Relaxed crystal structures

MnNiSi2 (P21/m), relaxed in r2SCAN:
{"group": "P2_1/m", "cell": {"a": 5.365, "b": 3.104, "c": 5.983, "beta": 90.16}, "sites": [["Mn", "2e", 0.0027, 0.25, 0.182], ["Ni", "2e", 0.5041, 0.25, 0.3063], ["Si", "2e", 0.1771, 0.25, 0.5624], ["Si", "2e", 0.6726, 0.25, 0.9315]]}
